Relaxed structures from a DFT study of an adlayer of atomic Cl on Pt(111)

They can include metastable forms and reference structures, such as a clean host or a free molecule. Learned potentials proposed many of the starting structures, and made any amorphous part.

A slab (Cl12Pt76), relaxed in rev-vdW-DF2 with the first 38 atoms held:
88
Lattice="12.1874 0 0 -6.0937 10.5546 0 0 0 22.5" pbc="T T F"
Pt 0 0 6
Pt 4.811 0.555 6
Pt 9.622 1.111 6
Pt 2.245 1.667 6
Pt 7.056 2.222 6
Pt -0.321 2.777 6
Pt 4.49 3.333 6
Pt 9.301 3.889 6
Pt 1.924 4.444 6
Pt 6.735 5 6
Pt -0.641 5.555 6
Pt 4.169 6.111 6
Pt -3.207 6.666 6
Pt 1.604 7.222 6
Pt 6.414 7.777 6
Pt -0.962 8.333 6
Pt 3.849 8.888 6
Pt -3.528 9.444 6
Pt 1.283 9.999 6
Pt 3.207 0.37 8.283
Pt 8.018 0.926 8.283
Pt 0.641 1.481 8.283
Pt 5.452 2.037 8.283
Pt 10.263 2.592 8.283
Pt 2.886 3.148 8.283
Pt 7.697 3.703 8.283
Pt 0.321 4.259 8.283
Pt 5.132 4.814 8.283
Pt -2.245 5.37 8.283
Pt 2.566 5.925 8.283
Pt 7.377 6.481 8.283
Pt 0 7.036 8.283
Pt 4.811 7.592 8.283
Pt -2.566 8.147 8.283
Pt 2.245 8.703 8.283
Pt -5.132 9.258 8.283
Pt -0.321 9.814 8.283
Pt 4.49 10.369 8.283
Pt 1.582 0.15 10.542
Pt 3.873 1.87 10.508
Pt 3.522 4.63 10.478
Pt 8.374 5.174 10.543
Pt 0.96 5.731 10.491
Pt 5.752 6.298 10.505
Pt -1.586 6.845 10.496
Pt -4.189 7.946 10.497
Pt 0.636 8.561 10.543
Pt -1.922 9.658 10.494
Pt 6.438 0.772 10.615
Pt 1.278 2.898 10.55
Pt 6.14 3.537 10.574
Pt -1.261 4.046 10.6
Pt 3.174 7.433 10.574
Pt 5.421 9.066 10.609
Pt 11.216 1.271 10.673
Pt 8.689 2.407 10.675
Pt 2.881 10.203 10.679
Pt 1.907 4.402 12.726
Pt -3.183 6.599 12.714
Pt -0.91 8.386 12.713
Pt -3.584 9.455 12.714
Pt 4.861 0.62 12.807
Pt 2.261 1.671 12.808
Pt 4.485 3.364 12.766
Pt 6.713 4.999 12.802
Pt -0.615 5.484 12.795
Pt 4.095 6.115 12.773
Pt 1.601 7.209 12.806
Pt 6.332 7.787 12.8
Pt -0.288 2.73 12.949
Pt 9.325 3.873 12.95
Pt 9.628 1.108 13.042
Pt 7.068 2.272 12.969
Pt 3.793 8.877 12.975
Pt 1.279 10.029 12.966
Pt 6.081 10.532 12.952
Cl -2.542 8.148 14.573
Cl 3.533 1.045 14.788
Cl 3.765 4.645 14.765
Cl 0.465 6.415 14.777
Cl 6.695 6.424 14.76
Cl 0.363 3.007 15.132
Cl 9.467 4.496 15.149
Cl 6.655 2.611 15.189
Cl 3.749 8.29 15.185
Cl 0.716 9.8 15.171
Cl -5.609 10.145 15.154
Cl 9.666 1.12 15.303

A slab (Cl12Pt76), relaxed in rev-vdW-DF2 with the first 38 atoms held:
88
Lattice="12.1874 0 0 -6.0937 10.5546 0 0 0 22.5" pbc="T T F"
Pt 0 0 6
Pt 4.811 0.555 6
Pt 9.622 1.111 6
Pt 2.245 1.667 6
Pt 7.056 2.222 6
Pt -0.321 2.777 6
Pt 4.49 3.333 6
Pt 9.301 3.889 6
Pt 1.924 4.444 6
Pt 6.735 5 6
Pt -0.641 5.555 6
Pt 4.169 6.111 6
Pt -3.207 6.666 6
Pt 1.604 7.222 6
Pt 6.414 7.777 6
Pt -0.962 8.333 6
Pt 3.849 8.888 6
Pt -3.528 9.444 6
Pt 1.283 9.999 6
Pt 3.207 0.37 8.283
Pt 8.018 0.926 8.283
Pt 0.641 1.481 8.283
Pt 5.452 2.037 8.283
Pt 10.263 2.592 8.283
Pt 2.886 3.148 8.283
Pt 7.697 3.703 8.283
Pt 0.321 4.259 8.283
Pt 5.132 4.814 8.283
Pt -2.245 5.37 8.283
Pt 2.566 5.925 8.283
Pt 7.377 6.481 8.283
Pt 0 7.036 8.283
Pt 4.811 7.592 8.283
Pt -2.566 8.147 8.283
Pt 2.245 8.703 8.283
Pt -5.132 9.258 8.283
Pt -0.321 9.814 8.283
Pt 4.49 10.369 8.283
Pt 1.579 0.154 10.541
Pt 3.867 1.863 10.5
Pt 3.529 4.627 10.477
Pt 8.379 5.176 10.545
Pt 0.966 5.722 10.5
Pt 5.755 6.301 10.501
Pt -1.582 6.842 10.497
Pt -4.188 7.947 10.497
Pt 0.636 8.558 10.541
Pt -1.924 9.653 10.494
Pt 6.436 0.772 10.608
Pt 1.279 2.909 10.564
Pt 6.144 3.536 10.568
Pt -1.26 4.046 10.609
Pt 3.171 7.438 10.564
Pt 5.421 9.071 10.609
Pt 11.218 1.275 10.677
Pt 8.691 2.408 10.676
Pt 2.881 10.207 10.677
Pt 1.936 4.402 12.748
Pt -3.183 6.601 12.716
Pt -0.911 8.384 12.711
Pt -3.588 9.458 12.714
Pt 4.864 0.618 12.8
Pt 2.264 1.673 12.806
Pt 4.517 3.363 12.752
Pt 6.72 5.004 12.804
Pt -0.609 5.482 12.802
Pt 4.125 6.119 12.753
Pt 1.609 7.207 12.801
Pt 6.337 7.79 12.803
Pt 9.627 1.11 13.043
Pt 7.076 2.271 12.965
Pt -0.281 2.737 12.965
Pt 9.33 3.877 12.956
Pt 3.797 8.879 12.968
Pt 1.281 10.026 12.959
Pt 6.079 10.537 12.956
Cl -2.563 8.143 14.573
Cl 3.549 4.635 14.744
Cl 3.525 1.046 14.78
Cl 0.435 6.431 14.775
Cl 6.643 6.407 14.771
Cl 6.601 2.635 15.172
Cl 0.286 2.975 15.168
Cl 9.437 4.496 15.156
Cl 3.731 8.28 15.175
Cl 0.699 9.805 15.161
Cl -5.62 10.136 15.157
Cl 9.631 1.111 15.304

A slab (Cl13Pt76), relaxed in rev-vdW-DF2 with the first 38 atoms held:
89
Lattice="12.1874 0 0 -6.0937 10.5546 0 0 0 22.5" pbc="T T F"
Pt 0 0 6
Pt 4.811 0.555 6
Pt 9.622 1.111 6
Pt 2.245 1.667 6
Pt 7.056 2.222 6
Pt -0.321 2.777 6
Pt 4.49 3.333 6
Pt 9.301 3.889 6
Pt 1.924 4.444 6
Pt 6.735 5 6
Pt -0.641 5.555 6
Pt 4.169 6.111 6
Pt -3.207 6.666 6
Pt 1.604 7.222 6
Pt 6.414 7.777 6
Pt -0.962 8.333 6
Pt 3.849 8.888 6
Pt -3.528 9.444 6
Pt 1.283 9.999 6
Pt 3.207 0.37 8.283
Pt 8.018 0.926 8.283
Pt 0.641 1.481 8.283
Pt 5.452 2.037 8.283
Pt 10.263 2.592 8.283
Pt 2.886 3.148 8.283
Pt 7.697 3.703 8.283
Pt 0.321 4.259 8.283
Pt 5.132 4.814 8.283
Pt -2.245 5.37 8.283
Pt 2.566 5.925 8.283
Pt 7.377 6.481 8.283
Pt 0 7.036 8.283
Pt 4.811 7.592 8.283
Pt -2.566 8.147 8.283
Pt 2.245 8.703 8.283
Pt -5.132 9.258 8.283
Pt -0.321 9.814 8.283
Pt 4.49 10.369 8.283
Pt 11.277 1.263 10.505
Pt -1.271 4.037 10.5
Pt 8.303 5.23 10.545
Pt 0.947 5.681 10.542
Pt -1.6 6.848 10.508
Pt -4.2 7.971 10.501
Pt 0.667 8.541 10.499
Pt 5.403 9.043 10.507
Pt -1.865 9.638 10.543
Pt 2.886 10.243 10.506
Pt 1.67 0.169 10.554
Pt 6.428 0.788 10.611
Pt 8.642 2.47 10.556
Pt 1.325 2.925 10.609
Pt 5.731 6.284 10.612
Pt 3.165 7.359 10.554
Pt 3.885 1.855 10.678
Pt 6.077 3.545 10.677
Pt 3.521 4.6 10.677
Pt -0.617 5.463 12.734
Pt -3.285 6.696 12.74
Pt -0.894 8.389 12.737
Pt 9.672 1.157 12.754
Pt -0.225 2.68 12.803
Pt 9.266 3.905 12.765
Pt 1.61 7.184 12.759
Pt 6.296 7.744 12.812
Pt 3.784 8.908 12.754
Pt -3.498 9.467 12.764
Pt 1.317 10.121 12.808
Pt 6.115 10.484 12.758
Pt 4.864 0.575 12.969
Pt 2.29 1.607 12.977
Pt 7.085 2.285 12.972
Pt 1.922 4.385 12.966
Pt 6.69 5.034 12.968
Pt 4.101 6.105 12.972
Pt 4.493 3.331 13.057
Cl -1.955 4.933 14.711
Cl 0.238 7.495 14.713
Cl -3.078 8.117 14.715
Cl 10.851 1.818 14.782
Cl 6.094 9.133 14.79
Cl 2.626 9.595 14.788
Cl 5.055 0.099 15.198
Cl 1.986 1.242 15.212
Cl 7.553 2.206 15.206
Cl 1.415 4.46 15.194
Cl 7.014 5.431 15.195
Cl 3.936 6.543 15.207
Cl 4.494 3.331 15.319

A slab (Cl13Pt76), relaxed in rev-vdW-DF2 with the first 38 atoms held:
89
Lattice="12.1874 0 0 -6.0937 10.5546 0 0 0 22.5" pbc="T T F"
Pt 0 0 6
Pt 4.811 0.555 6
Pt 9.622 1.111 6
Pt 2.245 1.667 6
Pt 7.056 2.222 6
Pt -0.321 2.777 6
Pt 4.49 3.333 6
Pt 9.301 3.889 6
Pt 1.924 4.444 6
Pt 6.735 5 6
Pt -0.641 5.555 6
Pt 4.169 6.111 6
Pt -3.207 6.666 6
Pt 1.604 7.222 6
Pt 6.414 7.777 6
Pt -0.962 8.333 6
Pt 3.849 8.888 6
Pt -3.528 9.444 6
Pt 1.283 9.999 6
Pt 3.207 0.37 8.283
Pt 8.018 0.926 8.283
Pt 0.641 1.481 8.283
Pt 5.452 2.037 8.283
Pt 10.263 2.592 8.283
Pt 2.886 3.148 8.283
Pt 7.697 3.703 8.283
Pt 0.321 4.259 8.283
Pt 5.132 4.814 8.283
Pt -2.245 5.37 8.283
Pt 2.566 5.925 8.283
Pt 7.377 6.481 8.283
Pt 0 7.036 8.283
Pt 4.811 7.592 8.283
Pt -2.566 8.147 8.283
Pt 2.245 8.703 8.283
Pt -5.132 9.258 8.283
Pt -0.321 9.814 8.283
Pt 4.49 10.369 8.283
Pt 1.538 0.17 10.531
Pt 6.432 0.755 10.492
Pt 3.86 1.851 10.533
Pt 8.672 2.459 10.501
Pt -1.259 4.128 10.524
Pt 1.028 5.686 10.52
Pt -1.614 6.889 10.527
Pt 0.663 8.48 10.489
Pt -1.959 9.644 10.488
Pt 2.882 10.153 10.527
Pt 11.176 1.294 10.553
Pt 1.284 2.909 10.58
Pt 6.127 3.54 10.593
Pt 3.579 4.595 10.639
Pt 8.34 5.234 10.611
Pt 3.234 7.356 10.603
Pt -4.208 7.983 10.614
Pt 5.417 9.048 10.649
Pt 5.784 6.292 10.684
Pt 4.829 0.613 12.696
Pt -1.01 8.342 12.694
Pt 1.342 9.947 12.691
Pt 9.6 1.161 12.772
Pt 2.184 1.631 12.818
Pt 7.083 2.313 12.781
Pt -0.342 2.83 12.818
Pt 9.332 4.015 12.808
Pt -0.571 5.595 12.755
Pt 1.709 7.15 12.792
Pt -3.619 9.42 12.806
Pt 12.084 0.039 12.89
Pt 4.53 3.305 12.922
Pt 1.974 4.345 12.885
Pt -3.191 6.726 12.923
Pt 3.834 8.87 12.934
Pt 6.787 5.042 12.997
Pt 4.203 6.04 13.015
Pt 6.366 7.794 13.012
Cl -0.276 9.79 14.574
Cl 2.727 0.205 14.748
Cl 8.193 1.513 14.744
Cl -1.597 3.652 14.809
Cl 0.467 6.63 14.751
Cl 11.808 0.563 15.115
Cl 4.779 2.694 15.124
Cl 1.696 3.677 15.087
Cl -2.704 7.002 15.148
Cl 3.218 9.011 15.139
Cl 7.121 4.785 15.237
Cl 3.994 5.955 15.273
Cl 6.461 7.992 15.269

A slab (Cl13Pt76), relaxed in rev-vdW-DF2 with the first 38 atoms held:
89
Lattice="12.1874 0 0 -6.0937 10.5546 0 0 0 22.5" pbc="T T F"
Pt 0 0 6
Pt 4.811 0.555 6
Pt 9.622 1.111 6
Pt 2.245 1.667 6
Pt 7.056 2.222 6
Pt -0.321 2.777 6
Pt 4.49 3.333 6
Pt 9.301 3.889 6
Pt 1.924 4.444 6
Pt 6.735 5 6
Pt -0.641 5.555 6
Pt 4.169 6.111 6
Pt -3.207 6.666 6
Pt 1.604 7.222 6
Pt 6.414 7.777 6
Pt -0.962 8.333 6
Pt 3.849 8.888 6
Pt -3.528 9.444 6
Pt 1.283 9.999 6
Pt 3.207 0.37 8.283
Pt 8.018 0.926 8.283
Pt 0.641 1.481 8.283
Pt 5.452 2.037 8.283
Pt 10.263 2.592 8.283
Pt 2.886 3.148 8.283
Pt 7.697 3.703 8.283
Pt 0.321 4.259 8.283
Pt 5.132 4.814 8.283
Pt -2.245 5.37 8.283
Pt 2.566 5.925 8.283
Pt 7.377 6.481 8.283
Pt 0 7.036 8.283
Pt 4.811 7.592 8.283
Pt -2.566 8.147 8.283
Pt 2.245 8.703 8.283
Pt -5.132 9.258 8.283
Pt -0.321 9.814 8.283
Pt 4.49 10.369 8.283
Pt 1.576 0.2 10.544
Pt 6.413 0.722 10.535
Pt 11.232 1.346 10.533
Pt 3.86 1.817 10.544
Pt 1.315 2.99 10.547
Pt 6.131 3.543 10.52
Pt -1.314 4.094 10.523
Pt 3.569 4.608 10.536
Pt 0.992 5.747 10.532
Pt -4.161 7.928 10.523
Pt 5.439 9.094 10.532
Pt -1.954 9.611 10.534
Pt 8.646 2.385 10.585
Pt 8.343 5.189 10.618
Pt 5.767 6.329 10.586
Pt -1.565 6.85 10.585
Pt 3.196 7.409 10.581
Pt 0.658 8.536 10.577
Pt 2.9 10.173 10.58
Pt -0.022 0.08 12.795
Pt 4.774 0.499 12.803
Pt 9.631 1.139 12.837
Pt 7.102 2.234 12.805
Pt -0.32 2.824 12.758
Pt 4.536 3.321 12.752
Pt 2.005 4.445 12.803
Pt -0.658 5.595 12.804
Pt 4.203 6.097 12.839
Pt 6.404 7.751 12.805
Pt -0.979 8.327 12.839
Pt -3.549 9.424 12.754
Pt 2.255 1.672 12.862
Pt 9.276 3.887 12.907
Pt 6.758 5.04 12.908
Pt -3.178 6.646 12.906
Pt 1.561 7.252 12.882
Pt 3.858 8.836 12.882
Pt 1.334 10.04 12.887
Cl 5.618 2.372 14.72
Cl -0.033 4.239 14.715
Cl -4.92 8.962 14.715
Cl 11.008 0.89 14.81
Cl 3.297 5.029 14.811
Cl -1.449 9.642 14.811
Cl 1.046 7.249 15.127
Cl 4.122 8.386 15.125
Cl 1.597 10.483 15.13
Cl 2.252 1.67 15.16
Cl 9.075 3.447 15.157
Cl 6.478 5.432 15.157
Cl -2.695 6.682 15.155

A slab (Cl13Pt76), relaxed in rev-vdW-DF2 with the first 38 atoms held:
89
Lattice="12.1874 0 0 -6.0937 10.5546 0 0 0 22.5" pbc="T T F"
Pt 0 0 6
Pt 4.811 0.555 6
Pt 9.622 1.111 6
Pt 2.245 1.667 6
Pt 7.056 2.222 6
Pt -0.321 2.777 6
Pt 4.49 3.333 6
Pt 9.301 3.889 6
Pt 1.924 4.444 6
Pt 6.735 5 6
Pt -0.641 5.555 6
Pt 4.169 6.111 6
Pt -3.207 6.666 6
Pt 1.604 7.222 6
Pt 6.414 7.777 6
Pt -0.962 8.333 6
Pt 3.849 8.888 6
Pt -3.528 9.444 6
Pt 1.283 9.999 6
Pt 3.207 0.37 8.283
Pt 8.018 0.926 8.283
Pt 0.641 1.481 8.283
Pt 5.452 2.037 8.283
Pt 10.263 2.592 8.283
Pt 2.886 3.148 8.283
Pt 7.697 3.703 8.283
Pt 0.321 4.259 8.283
Pt 5.132 4.814 8.283
Pt -2.245 5.37 8.283
Pt 2.566 5.925 8.283
Pt 7.377 6.481 8.283
Pt 0 7.036 8.283
Pt 4.811 7.592 8.283
Pt -2.566 8.147 8.283
Pt 2.245 8.703 8.283
Pt -5.132 9.258 8.283
Pt -0.321 9.814 8.283
Pt 4.49 10.369 8.283
Pt 1.639 0.169 10.496
Pt 11.189 1.279 10.484
Pt 1.31 2.962 10.491
Pt -1.257 4.065 10.511
Pt 3.51 4.625 10.523
Pt 8.36 5.175 10.507
Pt 5.768 6.291 10.495
Pt -4.178 7.967 10.538
Pt 5.434 9.08 10.516
Pt 3.882 1.863 10.591
Pt 8.658 2.391 10.599
Pt 6.123 3.523 10.551
Pt 0.946 5.769 10.618
Pt -1.606 6.869 10.562
Pt 3.189 7.394 10.563
Pt 2.856 10.158 10.635
Pt 6.42 0.738 10.658
Pt 0.631 8.526 10.664
Pt -1.899 9.633 10.653
Pt -0.317 2.773 12.683
Pt 6.077 10.507 12.693
Pt 2.324 1.63 12.754
Pt 4.483 3.299 12.811
Pt 9.347 3.828 12.808
Pt 1.907 4.399 12.85
Pt 6.81 4.981 12.75
Pt 4.11 6.122 12.752
Pt -3.124 6.67 12.765
Pt 6.385 7.796 12.755
Pt 9.639 1.097 12.907
Pt 7.072 2.23 12.93
Pt -0.602 5.527 12.859
Pt 3.805 8.921 12.858
Pt -3.526 9.41 12.874
Pt 4.825 0.547 12.977
Pt 1.594 7.219 12.962
Pt -0.954 8.312 12.985
Pt 1.261 10.004 13.014
Cl 0.698 1.413 14.524
Cl 4.757 4.806 14.684
Cl 7.764 6.152 14.721
Cl -1.61 4.535 14.808
Cl 5.043 8.373 14.814
Cl 1.743 4.135 15.146
Cl -3.94 9.346 15.14
Cl 4.415 1.051 15.17
Cl 10 1.142 15.18
Cl 7.188 2.711 15.166
Cl 1.942 7.11 15.211
Cl -1.173 7.94 15.223
Cl 1.294 10.027 15.28

A slab (Cl14Pt76), relaxed in rev-vdW-DF2 with the first 38 atoms held:
90
Lattice="12.1874 0 0 -6.0937 10.5546 0 0 0 22.5" pbc="T T F"
Pt 0 0 6
Pt 4.811 0.555 6
Pt 9.622 1.111 6
Pt 2.245 1.667 6
Pt 7.056 2.222 6
Pt -0.321 2.777 6
Pt 4.49 3.333 6
Pt 9.301 3.889 6
Pt 1.924 4.444 6
Pt 6.735 5 6
Pt -0.641 5.555 6
Pt 4.169 6.111 6
Pt -3.207 6.666 6
Pt 1.604 7.222 6
Pt 6.414 7.777 6
Pt -0.962 8.333 6
Pt 3.849 8.888 6
Pt -3.528 9.444 6
Pt 1.283 9.999 6
Pt 3.207 0.37 8.283
Pt 8.018 0.926 8.283
Pt 0.641 1.481 8.283
Pt 5.452 2.037 8.283
Pt 10.263 2.592 8.283
Pt 2.886 3.148 8.283
Pt 7.697 3.703 8.283
Pt 0.321 4.259 8.283
Pt 5.132 4.814 8.283
Pt -2.245 5.37 8.283
Pt 2.566 5.925 8.283
Pt 7.377 6.481 8.283
Pt 0 7.036 8.283
Pt 4.811 7.592 8.283
Pt -2.566 8.147 8.283
Pt 2.245 8.703 8.283
Pt -5.132 9.258 8.283
Pt -0.321 9.814 8.283
Pt 4.49 10.369 8.283
Pt 1.583 0.182 10.487
Pt 3.859 1.867 10.486
Pt 3.546 4.631 10.533
Pt 0.933 5.761 10.539
Pt 5.777 6.253 10.537
Pt 3.21 7.403 10.495
Pt 0.639 8.506 10.529
Pt 5.445 9.078 10.529
Pt -1.913 9.615 10.488
Pt 2.924 10.202 10.533
Pt 6.436 0.74 10.551
Pt 11.231 1.327 10.629
Pt 1.278 2.981 10.555
Pt 6.125 3.497 10.629
Pt -1.627 6.841 10.627
Pt -4.176 7.947 10.552
Pt 8.674 2.415 10.656
Pt -1.29 4.079 10.655
Pt 8.349 5.171 10.655
Pt 4.854 0.585 12.726
Pt 2.203 1.687 12.724
Pt 1.862 4.372 12.747
Pt 1.539 7.227 12.749
Pt 6.515 7.751 12.741
Pt 3.884 8.945 12.743
Pt -3.524 9.392 12.726
Pt 1.255 10.094 12.741
Pt 4.205 6.049 12.753
Pt -0.976 8.376 12.85
Pt -6.05 10.544 12.849
Pt 9.65 1.134 12.941
Pt 4.468 3.295 12.851
Pt 6.749 4.961 12.938
Pt -0.669 5.565 12.937
Pt 7.061 2.234 12.96
Pt -0.328 2.768 12.957
Pt 9.308 3.889 13.015
Pt -3.189 6.659 12.956
Cl 3.201 0.366 14.529
Cl 2.504 5.671 14.638
Cl 5.048 7.643 14.623
Cl 2.068 8.869 14.626
Cl 4.09 3.183 15.134
Cl -0.875 8.761 15.132
Cl -5.776 10.251 15.132
Cl 9.688 0.857 15.21
Cl 6.758 1.666 15.159
Cl 0.319 2.78 15.154
Cl 6.498 5.058 15.208
Cl -0.463 5.735 15.207
Cl -3.536 7.212 15.151
Cl 9.312 3.889 15.286

A slab (Cl14Pt76), relaxed in rev-vdW-DF2 with the first 38 atoms held:
90
Lattice="12.1874 0 0 -6.0937 10.5546 0 0 0 22.5" pbc="T T F"
Pt 0 0 6
Pt 4.811 0.555 6
Pt 9.622 1.111 6
Pt 2.245 1.667 6
Pt 7.056 2.222 6
Pt -0.321 2.777 6
Pt 4.49 3.333 6
Pt 9.301 3.889 6
Pt 1.924 4.444 6
Pt 6.735 5 6
Pt -0.641 5.555 6
Pt 4.169 6.111 6
Pt -3.207 6.666 6
Pt 1.604 7.222 6
Pt 6.414 7.777 6
Pt -0.962 8.333 6
Pt 3.849 8.888 6
Pt -3.528 9.444 6
Pt 1.283 9.999 6
Pt 3.207 0.37 8.283
Pt 8.018 0.926 8.283
Pt 0.641 1.481 8.283
Pt 5.452 2.037 8.283
Pt 10.263 2.592 8.283
Pt 2.886 3.148 8.283
Pt 7.697 3.703 8.283
Pt 0.321 4.259 8.283
Pt 5.132 4.814 8.283
Pt -2.245 5.37 8.283
Pt 2.566 5.925 8.283
Pt 7.377 6.481 8.283
Pt 0 7.036 8.283
Pt 4.811 7.592 8.283
Pt -2.566 8.147 8.283
Pt 2.245 8.703 8.283
Pt -5.132 9.258 8.283
Pt -0.321 9.814 8.283
Pt 4.49 10.369 8.283
Pt 1.613 0.194 10.479
Pt 11.204 1.287 10.535
Pt 1.277 2.983 10.505
Pt 3.556 4.614 10.485
Pt 0.93 5.753 10.492
Pt 3.197 7.421 10.493
Pt -4.14 7.944 10.501
Pt 5.437 9.072 10.489
Pt 3.865 1.852 10.577
Pt 6.116 3.514 10.639
Pt -1.307 4.044 10.606
Pt 8.346 5.166 10.623
Pt 5.787 6.295 10.551
Pt -1.602 6.831 10.609
Pt 0.63 8.528 10.585
Pt -1.91 9.63 10.576
Pt 2.866 10.189 10.627
Pt 6.411 0.741 10.659
Pt 8.647 2.392 10.653
Pt 12.142 0.043 12.697
Pt 1.91 4.428 12.681
Pt 4.223 6.117 12.72
Pt 1.562 7.29 12.748
Pt 6.429 7.752 12.727
Pt -3.463 9.488 12.737
Pt 2.272 1.701 12.767
Pt -0.324 2.793 12.826
Pt 3.867 8.863 12.83
Pt 4.807 0.599 12.937
Pt 9.622 1.097 12.939
Pt 4.49 3.376 12.89
Pt 6.754 5.015 12.931
Pt -0.622 5.54 12.88
Pt -3.188 6.68 12.886
Pt -0.96 8.345 12.904
Pt 7.05 2.227 12.988
Pt 9.308 3.875 12.96
Pt 1.28 10.009 12.968
Cl 2.53 5.985 14.516
Cl -5.067 9.404 14.558
Cl 0.994 2.21 14.78
Cl 4.155 0.573 15.142
Cl 6.481 5.604 15.14
Cl 4.22 8.419 15.089
Cl 10.066 0.925 15.175
Cl 4.134 3.593 15.161
Cl 9.374 3.872 15.234
Cl -0.283 5.249 15.15
Cl -3.232 6.962 15.188
Cl -0.99 8.256 15.204
Cl 1.28 9.676 15.233
Cl 6.992 2.257 15.258

A slab (Cl14Pt76), relaxed in rev-vdW-DF2 with the first 38 atoms held:
90
Lattice="12.1874 0 0 -6.0937 10.5546 0 0 0 22.5" pbc="T T F"
Pt 0 0 6
Pt 4.811 0.555 6
Pt 9.622 1.111 6
Pt 2.245 1.667 6
Pt 7.056 2.222 6
Pt -0.321 2.777 6
Pt 4.49 3.333 6
Pt 9.301 3.889 6
Pt 1.924 4.444 6
Pt 6.735 5 6
Pt -0.641 5.555 6
Pt 4.169 6.111 6
Pt -3.207 6.666 6
Pt 1.604 7.222 6
Pt 6.414 7.777 6
Pt -0.962 8.333 6
Pt 3.849 8.888 6
Pt -3.528 9.444 6
Pt 1.283 9.999 6
Pt 3.207 0.37 8.283
Pt 8.018 0.926 8.283
Pt 0.641 1.481 8.283
Pt 5.452 2.037 8.283
Pt 10.263 2.592 8.283
Pt 2.886 3.148 8.283
Pt 7.697 3.703 8.283
Pt 0.321 4.259 8.283
Pt 5.132 4.814 8.283
Pt -2.245 5.37 8.283
Pt 2.566 5.925 8.283
Pt 7.377 6.481 8.283
Pt 0 7.036 8.283
Pt 4.811 7.592 8.283
Pt -2.566 8.147 8.283
Pt 2.245 8.703 8.283
Pt -5.132 9.258 8.283
Pt -0.321 9.814 8.283
Pt 4.49 10.369 8.283
Pt 6.406 0.725 10.544
Pt 11.232 1.309 10.545
Pt 8.661 2.433 10.489
Pt -1.259 4.103 10.492
Pt 1.006 5.725 10.487
Pt -1.647 6.874 10.495
Pt 3.229 7.393 10.532
Pt 0.626 8.521 10.475
Pt 2.899 10.193 10.487
Pt 1.594 0.193 10.639
Pt 3.862 1.833 10.639
Pt 1.314 2.951 10.604
Pt 6.093 3.5 10.597
Pt 3.564 4.612 10.629
Pt 8.315 5.192 10.572
Pt 5.781 6.289 10.629
Pt -4.198 7.97 10.63
Pt 5.451 9.079 10.597
Pt -1.964 9.632 10.586
Pt -0.632 5.585 12.672
Pt 1.662 7.238 12.687
Pt -1.021 8.413 12.745
Pt 1.293 10.025 12.73
Pt 9.653 1.198 12.755
Pt 7.082 2.264 12.8
Pt -0.256 2.857 12.813
Pt 9.344 3.955 12.768
Pt 3.913 8.972 12.79
Pt -0.008 0.104 12.921
Pt 4.839 0.569 12.919
Pt 4.53 3.34 12.948
Pt 1.962 4.502 12.894
Pt 6.768 5.002 12.931
Pt 4.205 6.153 12.918
Pt -3.209 6.681 12.887
Pt 6.416 7.816 12.939
Pt 2.271 1.712 12.961
Pt -3.562 9.479 12.953
Cl -0.041 7.212 14.569
Cl 2.55 9.192 14.734
Cl 8.215 1.729 14.797
Cl -1.361 3.603 14.785
Cl 5.314 0.068 15.122
Cl 11.648 0.406 15.139
Cl 2.28 1.789 15.237
Cl 4.676 3.245 15.233
Cl 6.92 4.704 15.211
Cl 1.715 4.787 15.171
Cl -2.956 6.362 15.163
Cl 4.076 6.42 15.2
Cl 6.288 7.871 15.227
Cl -3.587 9.358 15.23

A slab (Cl16Pt76), relaxed in rev-vdW-DF2 with the first 38 atoms held:
92
Lattice="12.1874 0 0 -6.0937 10.5546 0 0 0 22.5" pbc="T T F"
Pt 0 0 6
Pt 4.811 0.555 6
Pt 9.622 1.111 6
Pt 2.245 1.667 6
Pt 7.056 2.222 6
Pt -0.321 2.777 6
Pt 4.49 3.333 6
Pt 9.301 3.889 6
Pt 1.924 4.444 6
Pt 6.735 5 6
Pt -0.641 5.555 6
Pt 4.169 6.111 6
Pt -3.207 6.666 6
Pt 1.604 7.222 6
Pt 6.414 7.777 6
Pt -0.962 8.333 6
Pt 3.849 8.888 6
Pt -3.528 9.444 6
Pt 1.283 9.999 6
Pt 3.207 0.37 8.283
Pt 8.018 0.926 8.283
Pt 0.641 1.481 8.283
Pt 5.452 2.037 8.283
Pt 10.263 2.592 8.283
Pt 2.886 3.148 8.283
Pt 7.697 3.703 8.283
Pt 0.321 4.259 8.283
Pt 5.132 4.814 8.283
Pt -2.245 5.37 8.283
Pt 2.566 5.925 8.283
Pt 7.377 6.481 8.283
Pt 0 7.036 8.283
Pt 4.811 7.592 8.283
Pt -2.566 8.147 8.283
Pt 2.245 8.703 8.283
Pt -5.132 9.258 8.283
Pt -0.321 9.814 8.283
Pt 4.49 10.369 8.283
Pt 11.25 1.337 10.508
Pt 3.837 1.842 10.529
Pt 6.101 3.531 10.526
Pt 8.41 5.149 10.531
Pt -1.544 6.869 10.514
Pt 3.248 7.364 10.524
Pt -4.181 7.904 10.52
Pt 5.418 9.084 10.527
Pt 2.874 10.244 10.523
Pt 1.594 0.135 10.586
Pt 6.397 0.792 10.586
Pt 8.687 2.47 10.572
Pt 1.279 3.021 10.639
Pt -1.268 4.062 10.636
Pt 0.971 5.751 10.601
Pt 5.769 6.28 10.561
Pt 0.681 8.576 10.566
Pt -1.906 9.597 10.567
Pt 3.504 4.579 10.661
Pt 2.227 1.546 12.718
Pt -3.13 6.481 12.677
Pt 1.697 7.203 12.744
Pt 3.75 8.922 12.73
Pt 12.101 0.081 12.782
Pt 4.745 0.41 12.849
Pt 9.648 1.36 12.765
Pt 7.389 2.551 12.839
Pt 4.715 3.198 12.809
Pt 6.799 5.173 12.787
Pt 6.235 7.819 12.845
Pt -3.644 9.289 12.777
Pt -0.642 5.612 12.866
Pt 4.22 5.911 12.934
Pt -0.753 8.321 12.902
Pt 1.294 10.297 12.85
Pt -0.404 2.946 12.967
Pt 1.826 4.59 13.207
Pt 9.271 4.038 14.108
Cl 2.98 2.895 14.527
Cl 10.485 0.193 14.642
Cl -3.134 7.875 14.627
Cl 1.499 0.085 14.73
Cl 2.828 7.973 14.709
Cl 6.09 2.672 14.771
Cl 7.528 0.041 15.129
Cl 4.415 0.259 15.148
Cl 7.474 5.249 15.104
Cl 6.053 8.074 15.146
Cl -0.014 2.616 15.232
Cl -1.352 5.4 15.175
Cl 4.531 5.491 15.215
Cl -0.221 8.096 15.165
Cl 1.548 5.315 15.429
Cl 9.096 2.712 16.035
